Relaxed structures: P-31m CaSb2O6(10-12) on 4H SiC(11-20)

1 cell of CaSb2O6(10-12) on 1 of SiC(11-20), with [1-210] along [1-100]; the film is strained by +1.4% and −3.0% in the plane and +1.0% along its normal. The learned potential PET-MAD placed the film on the substrate, for up to three pairs of terminations. DFT then relaxed up to 6 Å on each side of the interface, with the rest of the substrate held and the rest of the film rigid, and the same atoms of each slab alone.

The strained slab of P-31m CaSb2O6(10-12) alone (9 Ca, 54 O and 18 Sb atoms), relaxed in r2SCAN+rVV10:
81
Lattice="5.3243 0 0 0 10.0628 0 0 0 33.6" pbc="T T F"
O 1.89 6.153 6.92
O 2.845 2.839 6.992
Sb 2.044 4.362 7.665
O 4.049 7.947 7.707
Ca 2.494 0.912 8.096
O 1.429 8.886 8.248
O 0.402 3.882 8.334
Sb 2.455 7.179 8.549
O 3.083 5.312 9.036
O 4.452 0.31 9.126
Sb 5.086 8.47 9.29
O 0.772 6.801 9.583
O 1.468 1.637 10.03
Ca 5.03 4.808 10.23
O 3.409 7.842 10.202
O 4.066 2.683 10.604
Sb 5.09 1.004 10.883
O 0.458 9.22 11.018
O 1.7 4.109 11.445
Sb 2.418 2.272 11.652
O 3.425 0.578 11.905
O 4.057 5.556 12.253
Ca 2.42 8.585 12.307
O 0.737 1.612 12.506
O 1.397 6.579 12.833
Sb 2.397 4.893 13.129
O 3.095 3.049 13.34
O 4.357 8.001 13.64
Sb 5.054 6.156 13.851
O 0.729 4.472 14.147
O 1.412 9.395 14.451
Ca 5.058 2.427 14.596
O 3.378 5.52 14.738
O 4.059 0.385 15.043
Sb 5.059 8.761 15.338
O 0.433 6.917 15.549
O 1.695 1.807 15.849
Sb 2.392 10.024 16.06
O 3.392 8.34 16.357
O 4.074 3.2 16.66
Ca 2.396 6.295 16.806
O 0.716 9.388 16.948
O 1.397 4.253 17.253
Sb 2.397 2.567 17.548
O 3.095 0.722 17.759
O 4.357 5.675 18.059
Sb 5.054 3.83 18.27
O 0.729 2.145 18.567
O 1.412 7.068 18.87
Ca 5.058 0.101 19.015
O 3.378 3.194 19.157
O 4.059 8.121 19.462
Sb 5.059 6.435 19.758
O 0.433 4.59 19.969
O 1.695 9.543 20.269
Sb 2.392 7.698 20.48
O 3.392 6.013 20.776
O 4.074 0.874 21.08
Ca 2.367 4.009 21.294
O 0.73 7.038 21.36
O 1.382 1.947 21.696
Sb 2.383 0.248 21.952
O 3.093 8.471 22.169
O 4.332 3.364 22.578
Sb 5.034 1.517 22.709
O 0.735 9.902 23.003
O 1.386 4.744 23.405
Ca 5.087 7.779 23.383
O 3.334 0.891 23.568
O 4.018 5.788 24.023
Sb 5.03 4.114 24.314
O 0.343 2.213 24.472
O 1.703 7.28 24.581
Sb 2.338 5.41 25.066
O 4.391 8.722 25.272
O 3.361 3.696 25.356
Ca 2.301 1.619 25.484
O 0.737 4.643 25.903
Sb 2.746 8.236 25.942
O 1.946 9.767 26.613
O 2.909 6.441 26.69
